Relaxed point defects in LiErW2O8 (P2/c)

Each is one defect in a periodic cell, named by the atoms that it adds and removes. Nearby atoms may have rearranged, and its site needn't be the most stable one. Unless it was free, the lattice is the bulk crystal's, which may come from another functional.

O in place of one W atom (Er8Li8O65W15, charge +2), loosely relaxed in r2SCAN:
96
Lattice="0.6107 5.8453 9.8773 -0.6107 5.8453 -9.8773 -9.939 5.8453 0.0898" pbc="T T T"
O -10.197 10.941 -8.754
O -7.396 9.958 -8.721
O -5.052 8.006 -8.463
Er -9.006 9.779 -7.271
Li -1.878 7.254 -7.183
O -3.484 8.048 -6.126
O -0.589 6.349 -6.036
O -3.031 5.244 -5.909
O -5.978 9.426 -5.896
O -8.086 11.059 -5.802
W -9.015 12.732 -5.024
W -4.086 6.853 -4.948
W -1.507 4.77 -4.831
W -6.529 10.567 -4.622
O -7.387 12.32 -3.95
O -2.488 6.468 -3.949
O -4.926 5.129 -3.817
O -9.597 7.886 -3.843
O -9.976 11.175 -3.762
O -4.913 7.808 -3.695
O -4.999 11.017 -3.724
O -9.643 13.795 -3.722
O -2.238 3.663 -3.621
O -2.215 9.462 -3.534
O -7.316 9.491 -3.434
Li -3.892 9.826 -2.457
Li -3.734 4.37 -2.446
Er -1.451 7.607 -2.406
Li -8.908 10.379 -2.399
Er -6.37 13.487 -2.425
Er -6.712 7.555 -2.195
O -0.664 3.878 -1.373
O -8.926 7.758 -1.282
O -7.393 5.49 -1.211
O -2.656 5.634 -1.156
O -5.665 9.46 -1.243
O -7.612 11.36 -1.2
O -0.443 9.31 -1.11
O -2.709 11.152 -1.057
O -5.177 6.564 -0.96
O -0.176 6.555 -0.974
O -3.108 8.245 -1.049
O -5.189 12.29 -0.961
O -7.816 13.937 -0.788
W -5.994 4.854 -0.275
W -6.165 10.798 -0.209
W -1.298 4.912 -0.075
O -8.803 7.472 0.11
W -1.074 10.427 0.122
W -3.658 7.071 0.209
W -8.655 12.748 0.239
W -3.647 12.765 0.257
O -6.968 7.99 0.528
O -4.495 5.334 0.931
O -9.504 8.258 0.853
O -7.117 9.277 0.929
O -4.661 11.02 0.982
O -9.627 11.066 1.034
O -2.052 3.82 1.104
O -2.111 6.554 1.083
O -7.206 11.878 1.208
O -2.195 12.142 1.186
O -1.964 9.407 1.29
O -4.45 8.09 1.44
O -9.298 13.815 1.496
Li -1.075 7.544 2.536
Er -3.744 4.101 2.613
Er -8.638 9.925 2.618
Er -3.647 9.93 2.621
Li -5.981 12.978 2.635
Li -5.819 7.617 2.969
O -7.763 8.008 3.609
O -7.612 13.74 3.616
O 0.154 6.186 3.742
O -2.721 8.027 3.704
O -4.842 11.957 3.844
O -0.319 3.556 3.858
O -4.796 6.19 3.868
O -5.299 9.311 3.933
O -0.221 9.477 3.85
O -2.438 5.155 4.029
O -7.386 10.957 4.008
W -8.322 12.616 4.809
W -3.327 6.822 4.852
W -0.877 4.709 5.139
W -5.848 10.515 5.177
O -1.708 6.458 5.902
O -6.74 12.215 5.923
O -4.046 7.849 6.123
O -9.257 11.035 6.079
O -6.604 9.443 6.389
Er -0.655 7.845 7.416
Li -8.192 10.102 7.524
O -0.771 5.92 8.556
O -4.721 9.422 8.563
O -2.366 7.995 8.902

O in place of one W atom (Er8Li8O65W15, charge +4, atomic moments summing to 1.7 μB), loosely relaxed in r2SCAN:
96
Lattice="0.6107 5.8453 9.8773 -0.6107 5.8453 -9.8773 -9.939 5.8453 0.0898" pbc="T T T"
O -7.373 9.718 -8.759
O -5.155 8.022 -8.462
Li -1.842 7.402 -7.207
Er -9.245 9.808 -7.169
O -3.481 8.12 -6.22
O -0.59 6.391 -6.053
O -6.013 9.521 -5.974
O -3.104 5.342 -5.93
O -8.173 11.083 -5.763
W -4.124 6.963 -5.038
W -9.014 12.799 -5.042
W -1.595 4.906 -4.8
W -6.566 10.621 -4.672
O -2.55 6.56 -3.986
O -7.412 12.372 -3.948
O -4.977 5.312 -3.834
O -4.861 8.005 -3.768
O -5.034 11.08 -3.788
O -9.719 7.848 -3.703
O -10.088 11.313 -3.696
O -9.612 13.904 -3.746
O -2.364 3.821 -3.603
O -2.226 9.442 -3.599
O -7.34 9.526 -3.474
Li -3.905 9.803 -2.577
Li -3.774 4.633 -2.495
Er -1.391 7.574 -2.463
Li -8.959 10.363 -2.471
Er -6.291 13.574 -2.51
Er -6.537 7.696 -2.41
O -0.537 3.633 -1.325
O -5.626 9.466 -1.25
O -2.585 5.552 -1.185
O -7.416 5.771 -1.237
O -5.039 6.582 -1.157
O -0.404 9.313 -1.23
O -3.02 8.21 -1.088
O -7.711 11.214 -1.144
O -2.727 11.18 -1.084
O -0.187 6.504 -0.984
O -5.279 12.292 -0.975
O -7.783 13.864 -0.84
W -5.975 5.108 -0.438
W -1.223 4.807 -0.156
W -6.192 10.8 -0.239
W -1.073 10.421 -0.017
W -3.559 7.07 0.191
W -8.658 12.735 0.224
W -3.723 12.749 0.302
O -7.15 8.05 0.422
O -8.714 7.476 0.517
O -4.547 5.376 0.866
O -7.123 9.298 0.981
O -9.619 11.031 1
O -4.693 11.033 0.992
O -9.626 16.778 1.046
O -2.033 3.797 1.054
O -2.083 6.521 1.081
O -1.964 9.402 1.146
O -7.219 11.908 1.208
O -2.252 12.181 1.197
O -9.417 8.184 1.251
O -7.072 5.182 1.369
O -4.438 8.091 1.351
O -9.301 13.825 1.469
Er -3.735 4.079 2.519
Li -1.044 7.385 2.538
Er -3.559 9.932 2.533
Li -6.125 13.019 2.633
Er -8.643 10.068 2.672
Li -5.833 7.754 2.92
O -2.726 8.014 3.607
O -7.744 8.07 3.61
O 0.157 6.185 3.709
O -7.737 13.85 3.721
O -0.375 3.555 3.772
O -4.9 6.292 3.839
O -4.919 12.124 3.839
O -2.501 5.168 3.945
O -5.238 9.429 3.888
O -0.351 9.529 3.92
O -7.365 11.079 4.003
W -3.376 6.828 4.751
W -8.394 12.668 4.892
W -0.929 4.697 5.07
W -5.848 10.605 5.115
O -1.756 6.415 5.814
O -6.789 12.299 5.923
O -9.293 11.003 5.996
O -3.944 7.893 6.085
O -6.584 9.507 6.317
Li -8.388 9.759 7.174
Er -1.028 7.875 7.286
O -4.817 9.61 8.442
O -0.801 5.982 8.512
O -2.519 8.002 8.915

O in place of one W atom (Er8Li8O65W15, charge -2, atomic moments summing to 1.7 μB), loosely relaxed in r2SCAN:
96
Lattice="0.6107 5.8453 9.8773 -0.6107 5.8453 -9.8773 -9.939 5.8453 0.0898" pbc="T T T"
O -7.476 9.378 -8.879
O -10.415 11.008 -8.682
O -5.045 7.962 -8.509
Li -1.196 6.796 -7.883
Er -9.043 9.995 -7.461
O -3.434 8.109 -6.094
O -0.566 6.451 -6.04
O -5.919 9.588 -5.959
O -3.123 5.259 -5.839
O -8.135 11.073 -5.741
W -4.087 6.932 -4.954
W -8.989 12.788 -5.026
W -1.534 4.847 -4.797
W -6.531 10.647 -4.645
O -2.486 6.519 -3.914
O -7.397 12.365 -3.887
O -5 5.29 -3.768
O -9.602 8.018 -3.763
O -5.003 11.15 -3.758
O -9.601 13.929 -3.788
O -4.818 7.953 -3.672
O -10.018 11.302 -3.693
O -2.22 3.698 -3.627
O -2.223 9.507 -3.618
O -7.244 9.519 -3.464
Er -1.302 7.675 -2.477
Li -3.882 4.332 -2.428
Li -3.899 9.998 -2.364
Li -8.927 10.226 -2.387
Er -6.288 13.584 -2.402
Er -6.545 7.559 -2.266
O -0.595 3.682 -1.357
O -5.572 9.445 -1.261
O -0.499 9.442 -1.33
O -7.518 5.431 -1.167
O -2.78 5.307 -1.077
O -3.027 7.976 -1.098
O -7.79 11.087 -0.985
O -8.016 13.75 -1.042
O -5.26 6.511 -0.876
O -0.348 6.456 -0.946
O -2.948 10.993 -0.899
O -5.39 12.27 -0.885
O -8.196 8.268 -0.826
W -1.205 10.624 -0.163
W -6.196 4.787 -0.125
W -1.29 4.773 -0.128
W -6.263 10.586 -0.081
W -3.681 6.919 0.183
O -8.616 7.484 0.173
W -3.733 12.633 0.184
W -8.716 12.713 0.234
O -4.597 5.188 0.997
O -1.931 3.644 1.094
O -2.19 6.344 1.121
O -9.288 8.143 1.129
O -1.931 9.424 1.106
O -9.665 11.058 1.063
O -4.761 11.059 1.085
O -6.826 9.444 1.193
O -7.278 12.092 1.243
O -2.31 12.12 1.23
O -6.964 5.996 1.447
O -4.393 8.031 1.374
O -9.354 13.888 1.396
Li -1.115 7.61 2.353
Er -3.483 9.934 2.442
Er -3.597 3.941 2.506
Li -6.048 7.458 2.487
Er -8.488 9.931 2.504
Li -6.062 13.166 2.477
O -7.685 8.048 3.634
O -2.706 8.051 3.62
O -7.669 13.902 3.636
O -0.255 3.761 3.791
O 0.035 6.449 3.8
O -0.19 9.636 3.849
O -4.94 6.402 3.894
O -5.228 9.563 3.876
O -4.947 12.228 3.926
O -2.534 5.213 3.985
O -7.478 11.092 4.03
W -3.411 6.902 4.776
W -8.39 12.78 4.81
W -0.924 4.807 5.081
W -5.881 10.65 5.134
O -1.824 6.476 5.891
O -6.815 12.327 5.945
O -4.027 7.993 6.06
O -9.352 11.183 6.081
O -6.596 9.528 6.324
Er -0.748 7.673 7.414
Li -8.283 10.339 7.555
O -4.806 9.517 8.557
O 0.001 6.293 8.785
O -2.477 7.877 8.794

O in place of one W atom (Er8Li8O65W15, charge -4), loosely relaxed in r2SCAN:
96
Lattice="0.6107 5.8453 9.8773 -0.6107 5.8453 -9.8773 -9.939 5.8453 0.0898" pbc="T T T"
O -4.958 7.956 -8.524
Li -1.054 6.801 -8.025
Er -8.885 10.043 -7.48
O -0.536 6.455 -6.045
O -3.478 8.122 -6.042
O -5.92 9.628 -5.948
O -3.1 5.238 -5.848
O -8.11 11.086 -5.688
W -8.979 12.776 -4.974
W -4.103 6.893 -4.939
W -1.497 4.824 -4.829
W -6.495 10.682 -4.6
O -2.489 6.493 -3.929
O -9.561 8.049 -3.925
O -4.995 5.209 -3.815
O -7.362 12.393 -3.841
O -2.153 3.661 -3.658
O -4.89 7.852 -3.655
O -4.948 11.133 -3.73
O -9.998 11.273 -3.695
O -9.65 13.897 -3.747
O -2.229 9.53 -3.559
O -7.218 9.529 -3.459
Li -3.898 4.358 -2.356
Er -1.374 7.643 -2.446
Li -8.874 10.16 -2.299
Er -6.24 13.732 -2.307
Er -6.716 7.524 -2.198
Li -3.901 9.878 -2.225
O -0.665 3.843 -1.366
O -8.711 8.069 -1.39
O -7.486 5.424 -1.236
O -0.526 9.339 -1.25
O -5.637 9.427 -1.229
O -2.763 5.441 -1.108
O -3.108 8.051 -1.107
O -8.044 13.768 -1.087
O -7.806 11.1 -0.966
O -0.333 6.518 -0.932
O -5.341 12.279 -0.902
O -5.304 6.573 -0.842
O -3.003 10.916 -0.822
W -1.304 4.896 -0.094
W -1.226 10.536 -0.096
W -6.278 10.61 -0.061
W -6.273 4.88 0.012
O -8.521 7.568 0.026
W -3.676 12.611 0.147
W -3.733 6.969 0.197
W -8.694 12.774 0.247
O -6.873 15.096 0.908
O -4.495 5.209 0.963
O -9.363 8.247 0.989
O -1.93 3.75 1.126
O -2.189 6.456 1.112
O -9.655 11.142 1.091
O -4.799 11.091 1.124
O -1.992 9.348 1.173
O -6.877 9.483 1.19
O -2.279 12.065 1.238
O -7.23 12.173 1.196
O -9.817 16.773 1.209
O -4.469 8.047 1.411
O -9.351 13.945 1.398
O -6.988 5.84 1.465
Li -1.168 7.807 2.262
Li -5.957 13.08 2.406
Er -3.613 3.957 2.52
Li -6.112 7.28 2.487
Er -8.615 9.787 2.461
Er -3.552 9.954 2.473
O -7.6 13.872 3.542
O -7.686 8.029 3.668
O -2.694 8.083 3.662
O 0.057 6.411 3.773
O -0.132 9.653 3.801
O -0.285 3.748 3.86
O -4.897 6.42 3.945
O -5.25 9.495 3.871
O -4.917 12.163 3.873
O -2.517 5.227 4.024
O -7.478 11.036 3.958
W -8.344 12.757 4.705
W -3.364 6.924 4.829
W -0.92 4.832 5.144
W -5.902 10.612 5.107
O -1.748 6.528 5.921
O -6.798 12.307 5.886
O -4.003 7.997 6.112
O -9.326 11.201 6.104
O -6.629 9.51 6.298
Er -0.446 7.731 7.497
Li -8.378 10.445 7.682
O -4.767 9.583 8.635
O -0.065 6.118 8.742
O -2.322 7.821 8.796

O in place of one W atom (Er8Li8O65W15, charge +3, atomic moments summing to 0.9 μB), loosely relaxed in r2SCAN:
96
Lattice="0.6107 5.8453 9.8773 -0.6107 5.8453 -9.8773 -9.939 5.8453 0.0898" pbc="T T T"
O -7.041 9.77 -8.54
O -5.14 7.963 -8.446
Er -9.046 9.837 -7.296
Li -1.875 7.432 -7.194
O -3.524 8.124 -6.223
O -3.093 5.337 -5.963
O -0.608 6.463 -6.03
O -6.038 9.507 -5.866
O -8.198 11.084 -5.696
W -4.128 6.957 -5.034
W -9.016 12.811 -5.02
W -1.562 4.908 -4.869
W -6.597 10.624 -4.591
O -2.554 6.561 -4.016
O -7.414 12.397 -3.898
O -4.979 5.294 -3.833
O -4.879 7.976 -3.76
O -2.345 3.82 -3.671
O -5.045 11.089 -3.749
O -10.103 11.34 -3.692
O -9.614 13.927 -3.731
O -2.236 9.424 -3.631
O -7.366 9.522 -3.4
Li -3.887 9.77 -2.551
Li -3.807 4.632 -2.462
Er -1.398 7.542 -2.473
Er -6.246 13.629 -2.486
Er -6.542 7.639 -2.37
Li -9.001 10.372 -2.448
O -0.574 3.624 -1.318
O -2.561 5.58 -1.233
O -7.41 5.792 -1.211
O -3.049 8.221 -1.153
O -0.413 9.304 -1.242
O -5.631 9.445 -1.242
O -5.069 6.591 -1.093
O -7.724 11.171 -1.121
O -2.728 11.182 -1.107
O -0.166 6.491 -1.002
O -5.285 12.271 -0.979
O -7.781 13.831 -0.856
W -6.031 5.108 -0.301
W -1.248 4.818 -0.151
W -6.191 10.784 -0.239
W -1.077 10.418 -0.03
W -3.553 7.098 0.176
W -8.653 12.72 0.215
W -3.709 12.728 0.289
O -7.152 8.038 0.438
O -8.734 7.485 0.499
O -4.413 5.41 0.822
O -2.032 6.575 1.018
O -7.121 9.284 0.997
O -9.624 11.017 0.995
O -4.673 11.018 0.984
O -9.639 16.766 1.04
O -2.088 3.836 1.056
O -1.989 9.405 1.126
O -9.432 8.189 1.237
O -7.213 11.888 1.213
O -2.222 12.192 1.167
O -4.437 8.108 1.349
O -6.965 5.336 1.447
O -9.275 13.835 1.451
Er -3.89 4.07 2.498
Li -1.015 7.432 2.499
Er -3.575 9.906 2.54
Li -6.128 12.971 2.62
Er -8.648 10.06 2.664
Li -5.874 7.687 2.857
O -2.714 7.997 3.594
O -7.744 8.071 3.62
O -0.398 3.55 3.734
O 0.149 6.184 3.681
O -7.724 13.831 3.703
O -4.917 6.284 3.846
O -0.239 9.607 3.84
O -4.923 12.094 3.838
O -2.549 5.142 3.928
O -5.254 9.406 3.894
O -7.373 11.069 3.997
W -3.385 6.812 4.731
W -8.405 12.666 4.873
W -0.952 4.684 5.04
W -5.854 10.601 5.111
O -1.763 6.396 5.79
O -6.807 12.294 5.917
O -9.315 10.99 5.963
O -3.911 7.89 6.081
O -9.142 13.689 6.144
O -6.59 9.516 6.326
Li -8.404 9.761 7.165
Er -1.062 7.887 7.258
O -0.797 5.984 8.491
O -4.881 9.6 8.551
O -2.542 8.001 8.896

O in place of one W atom (Er8Li8O65W15, charge +1, atomic moments summing to 0.9 μB), loosely relaxed in r2SCAN:
96
Lattice="0.6107 5.8453 9.8773 -0.6107 5.8453 -9.8773 -9.939 5.8453 0.0898" pbc="T T T"
O -7.357 9.953 -8.691
O -10.18 10.885 -8.717
O -5.044 8 -8.456
Li -1.804 7.355 -7.271
Er -8.974 9.735 -7.262
O -3.488 8.052 -6.125
O -0.608 6.381 -6.029
O -3.04 5.237 -5.899
O -6.01 9.429 -5.883
O -8.11 11.049 -5.785
W -9.021 12.729 -5.031
W -4.099 6.861 -4.942
W -1.515 4.781 -4.832
W -6.544 10.571 -4.6
O -2.498 6.474 -3.939
O -9.593 7.93 -3.867
O -7.389 12.32 -3.944
O -4.927 5.119 -3.832
O -9.987 11.2 -3.753
O -4.926 7.809 -3.697
O -4.998 11.013 -3.728
O -9.629 13.811 -3.733
O -2.227 3.661 -3.625
O -2.189 9.449 -3.576
O -7.328 9.504 -3.408
Li -3.878 9.79 -2.473
Li -3.721 4.395 -2.447
Er -1.423 7.609 -2.416
Li -8.925 10.381 -2.359
Er -6.373 13.466 -2.394
Er -6.807 7.576 -2.066
O -0.694 3.888 -1.366
O -9.015 7.762 -1.3
O -5.624 9.485 -1.287
O -7.423 5.475 -1.163
O -2.65 5.644 -1.153
O -7.59 11.383 -1.19
O -3.104 8.251 -1.083
O -0.449 9.313 -1.103
O -2.697 11.15 -1.057
O -5.161 6.533 -0.996
O -0.155 6.548 -0.978
O -5.172 12.304 -0.939
O -7.807 13.954 -0.76
W -5.991 4.857 -0.265
W -6.148 10.758 -0.189
W -1.301 4.913 -0.051
O -9.025 7.372 0.127
W -1.063 10.432 0.14
W -3.647 7.076 0.177
W -8.637 12.736 0.24
W -3.636 12.764 0.253
O -6.848 7.947 0.471
O -4.5 5.361 0.94
O -9.612 8.251 0.925
O -6.998 9.295 0.871
O -4.624 11.026 0.979
O -2.098 3.837 1.109
O -2.095 6.571 1.06
O -9.635 11.062 1.053
O -7.206 11.865 1.225
O -2.172 12.138 1.179
O -1.97 9.413 1.289
O -4.386 8.099 1.428
O -9.294 13.795 1.502
Li -1.073 7.537 2.541
Er -8.544 9.846 2.515
Er -3.783 4.097 2.624
Er -3.654 9.93 2.629
Li -5.982 12.951 2.617
Li -5.839 7.593 2.833
O -7.743 7.973 3.586
O -7.59 13.704 3.606
O -2.723 8.027 3.71
O -0.263 3.604 3.811
O 0.106 6.255 3.784
O -0.212 9.506 3.843
O -4.859 11.964 3.847
O -4.803 6.189 3.859
O -5.329 9.323 3.919
O -2.449 5.147 4.018
O -7.427 10.937 4.023
W -8.333 12.614 4.82
W -3.338 6.82 4.856
W -0.867 4.717 5.102
W -5.867 10.519 5.185
O -1.728 6.448 5.904
O -6.761 12.203 5.964
O -4.065 7.843 6.123
O -9.27 11.062 6.087
O -6.596 9.438 6.407
Er -0.621 7.835 7.427
Li -8.171 10.161 7.531
O -0.755 5.914 8.561
O -4.721 9.426 8.577
O -2.351 7.993 8.899

O in place of one W atom (Er8Li8O65W15, charge +5, atomic moments summing to 0.9 μB), loosely relaxed in r2SCAN:
96
Lattice="0.6107 5.8453 9.8773 -0.6107 5.8453 -9.8773 -9.939 5.8453 0.0898" pbc="T T T"
O -7.332 9.692 -8.752
O -10.205 10.918 -8.75
O -5.119 8.041 -8.448
Li -1.886 7.35 -7.202
Er -9.17 9.758 -7.125
O -3.507 8.14 -6.232
O -3.086 5.4 -5.992
O -0.6 6.444 -6.035
O -6.036 9.539 -5.987
O -8.184 11.11 -5.748
W -4.149 6.981 -5.05
W -9.015 12.831 -5.018
W -1.589 4.966 -4.84
W -6.58 10.63 -4.671
O -2.574 6.599 -3.998
O -4.978 5.322 -3.854
O -7.416 12.385 -3.938
O -4.899 8.018 -3.776
O -5.042 11.087 -3.787
O -9.716 7.855 -3.69
O -10.106 11.353 -3.69
O -9.608 13.936 -3.721
O -2.405 3.896 -3.646
O -2.249 9.448 -3.59
O -7.348 9.531 -3.476
Li -4.033 9.645 -2.75
Li -3.782 4.708 -2.504
Er -1.396 7.582 -2.457
Li -8.96 10.395 -2.48
Er -6.3 13.575 -2.494
Er -6.576 7.683 -2.399
O -2.492 11.109 -1.354
O -0.556 3.65 -1.336
O -2.576 5.585 -1.191
O -7.42 5.754 -1.229
O -5.042 6.587 -1.165
O -0.417 9.355 -1.161
O -5.639 9.452 -1.25
O -7.674 11.242 -1.164
O -3.013 8.24 -1.066
O -0.174 6.522 -0.977
O -5.256 12.291 -0.955
O -7.768 13.877 -0.808
W -5.966 5.104 -0.44
W -1.229 4.817 -0.152
W -6.207 10.767 -0.221
W -1.062 10.402 0.122
W -3.561 7.075 0.191
W -8.651 12.734 0.233
W -3.785 12.764 0.292
O -7.14 8.027 0.435
O -8.71 7.465 0.509
O -4.549 5.389 0.866
O -2.056 3.793 1.036
O -7.13 9.288 0.971
O -9.617 11.019 0.996
O -4.664 11.019 0.965
O -2.237 12.035 1.007
O -2.093 6.514 1.09
O -9.419 8.171 1.236
O -1.895 9.329 1.249
O -7.211 11.88 1.217
O -7.054 5.147 1.371
O -4.433 8.101 1.353
O -9.286 13.808 1.491
Er -3.736 4.135 2.535
Li -1.055 7.389 2.547
Er -3.581 9.905 2.575
Er -8.652 10.058 2.677
Li -6.169 12.983 2.664
Li -5.851 7.738 2.92
O -2.727 8.024 3.636
O -7.745 8.086 3.621
O 0.147 6.177 3.73
O -7.719 13.811 3.744
O -0.373 3.555 3.796
O -4.895 6.292 3.839
O -4.928 12.113 3.824
O -5.252 9.413 3.897
O -0.327 9.565 3.922
O -2.498 5.18 3.962
O -7.382 11.059 4.023
W -3.385 6.834 4.772
W -8.406 12.647 4.919
W -0.936 4.698 5.077
W -5.857 10.596 5.125
O -1.759 6.426 5.825
O -6.799 12.276 5.939
O -9.314 11.012 6.036
O -3.941 7.899 6.111
O -6.581 9.505 6.338
Er -1.064 7.986 7.198
Li -8.378 9.781 7.214
O -0.717 5.938 8.378
O -4.791 9.61 8.444
O -2.498 7.933 8.89

O in place of one W atom (Er8Li8O65W15, charge -1, atomic moments summing to 2.5 μB), loosely relaxed in r2SCAN:
96
Lattice="0.6107 5.8453 9.8773 -0.6107 5.8453 -9.8773 -9.939 5.8453 0.0898" pbc="T T T"
O -7.439 9.387 -8.874
O -10.379 11.018 -8.703
O -5.041 7.983 -8.462
Li -1.233 6.828 -7.842
Er -8.971 9.977 -7.431
O -3.438 8.125 -6.106
O -0.561 6.455 -6.039
O -5.922 9.587 -5.955
O -3.109 5.273 -5.871
O -8.128 11.083 -5.732
W -4.088 6.936 -4.98
W -8.985 12.804 -5.016
W -1.526 4.864 -4.822
W -6.531 10.646 -4.642
O -2.489 6.52 -3.941
O -7.401 12.367 -3.884
O -4.997 5.28 -3.789
O -5.003 11.157 -3.755
O -9.611 13.931 -3.773
O -2.238 3.718 -3.652
O -4.831 7.935 -3.69
O -9.61 8.011 -3.74
O -10.029 11.305 -3.691
O -2.203 9.492 -3.614
O -7.246 9.517 -3.467
Er -1.325 7.641 -2.478
Li -3.906 9.953 -2.468
Li -3.871 4.363 -2.445
Li -8.931 10.245 -2.394
Er -6.276 13.568 -2.403
Er -6.553 7.553 -2.265
O -0.6 3.687 -1.352
O -5.555 9.446 -1.288
O -0.437 9.383 -1.255
O -7.522 5.436 -1.177
O -2.753 5.344 -1.093
O -3.033 7.998 -1.09
O -2.86 10.994 -0.997
O -7.767 11.102 -1.004
O -7.981 13.758 -1.016
O -5.265 6.513 -0.876
O -0.324 6.467 -0.941
O -8.221 8.296 -0.851
O -5.356 12.277 -0.871
W -6.19 4.795 -0.137
W -1.282 4.788 -0.123
W -1.148 10.51 -0.063
W -6.254 10.577 -0.11
O -8.715 7.481 0.128
W -3.687 6.931 0.194
W -8.7 12.726 0.248
W -3.75 12.675 0.237
O -4.586 5.199 0.978
O -4.701 11.028 1.025
O -1.949 3.667 1.092
O -2.192 6.364 1.128
O -9.333 8.156 1.143
O -1.999 9.387 1.1
O -9.659 11.071 1.07
O -6.82 9.442 1.165
O -2.312 12.075 1.215
O -7.266 12.083 1.253
O -4.411 8.031 1.385
O -9.352 13.907 1.406
O -7.008 5.991 1.468
Li -1.092 7.545 2.407
Er -3.596 3.999 2.526
Li -6.051 7.454 2.506
Er -8.47 9.946 2.497
Er -3.555 9.924 2.505
Li -6.073 13.176 2.516
O -7.689 8.058 3.642
O -2.698 8.057 3.624
O -7.668 13.913 3.661
O -0.236 3.768 3.794
O 0.04 6.451 3.818
O -0.182 9.653 3.821
O -4.925 6.393 3.89
O -5.262 9.538 3.88
O -4.929 12.197 3.888
O -2.511 5.223 3.995
O -7.477 11.102 4.035
W -3.404 6.903 4.779
W -8.389 12.78 4.829
W -0.904 4.8 5.092
W -5.891 10.642 5.144
O -1.817 6.477 5.895
O -6.806 12.32 5.945
O -4.01 7.996 6.067
O -9.335 11.174 6.091
O -6.597 9.515 6.33
Er -0.817 7.754 7.366
Li -8.249 10.264 7.515
O -4.801 9.523 8.551
O -0.251 6.217 8.733
O -2.49 7.887 8.829

O in place of one W atom (Er8Li8O65W15, charge -3, atomic moments summing to 0.9 μB), loosely relaxed in r2SCAN:
96
Lattice="0.6107 5.8453 9.8773 -0.6107 5.8453 -9.8773 -9.939 5.8453 0.0898" pbc="T T T"
O -5.025 7.945 -8.501
Li -1.198 6.765 -7.855
Er -8.932 10.057 -7.503
O -0.77 3.824 -6.06
O -3.426 8.126 -6.09
O -0.534 6.461 -6.03
O -5.928 9.597 -5.959
O -3.108 5.267 -5.861
O -8.125 11.076 -5.703
W -4.079 6.934 -4.965
W -8.954 12.795 -5
W -1.515 4.851 -4.813
W -6.515 10.649 -4.618
O -2.474 6.52 -3.933
O -7.36 12.377 -3.86
O -4.996 5.289 -3.781
O -9.6 8.023 -3.778
O -4.961 11.118 -3.772
O -9.604 13.921 -3.773
O -2.212 3.693 -3.656
O -4.819 7.93 -3.672
O -10.016 11.294 -3.681
O -2.207 9.504 -3.621
O -7.232 9.513 -3.448
Er -1.305 7.653 -2.469
Li -3.945 4.383 -2.353
Li -8.923 10.235 -2.38
Li -3.885 9.934 -2.324
Er -6.26 13.72 -2.32
Er -6.558 7.509 -2.245
O -0.589 3.669 -1.357
O -5.566 9.428 -1.258
O -0.51 9.404 -1.286
O -7.486 5.505 -1.235
O -2.734 5.333 -1.115
O -3.026 7.986 -1.105
O -8.045 13.708 -1.062
O -7.79 11.062 -0.977
O -0.335 6.444 -0.944
O -5.236 6.534 -0.873
O -2.973 10.967 -0.883
O -5.387 12.263 -0.885
O -8.219 8.282 -0.839
W -1.283 4.774 -0.135
W -6.267 10.566 -0.086
W -1.23 10.592 -0.138
W -6.286 4.884 0.002
W -3.677 6.921 0.191
O -8.663 7.47 0.171
W -3.743 12.62 0.175
W -8.714 12.711 0.25
O -4.507 5.18 0.948
O -6.909 15.113 0.913
O -1.947 3.658 1.086
O -2.16 6.367 1.107
O -1.957 9.377 1.121
O -9.66 11.05 1.064
O -4.776 11.051 1.094
O -9.336 8.152 1.154
O -6.836 9.414 1.176
O -2.313 12.084 1.223
O -9.838 16.841 1.193
O -7.283 12.067 1.258
O -6.99 5.866 1.439
O -4.41 8.018 1.388
O -9.363 13.898 1.39
Li -1.163 7.756 2.247
Li -6.095 7.293 2.443
Li -6.055 13.157 2.446
Er -3.615 3.953 2.498
Er -8.475 9.928 2.498
Er -3.514 9.931 2.455
O -7.662 8.049 3.648
O -2.709 8.059 3.627
O -7.66 13.923 3.619
O -0.236 3.761 3.791
O 0.048 6.445 3.793
O -4.929 6.393 3.893
O -5.231 9.569 3.866
O -4.927 12.233 3.899
O -2.52 5.213 3.977
O -7.473 11.106 4.013
W -3.408 6.899 4.779
W -8.381 12.797 4.784
W -0.915 4.807 5.077
W -5.883 10.657 5.128
O -1.812 6.478 5.886
O -6.808 12.34 5.917
O -4.026 7.971 6.072
O -9.354 11.197 6.079
O -6.592 9.525 6.29
Er -0.741 7.68 7.397
Li -8.45 10.62 7.731
O -4.82 9.572 8.62
O -0.012 6.216 8.708
O -2.456 7.853 8.795
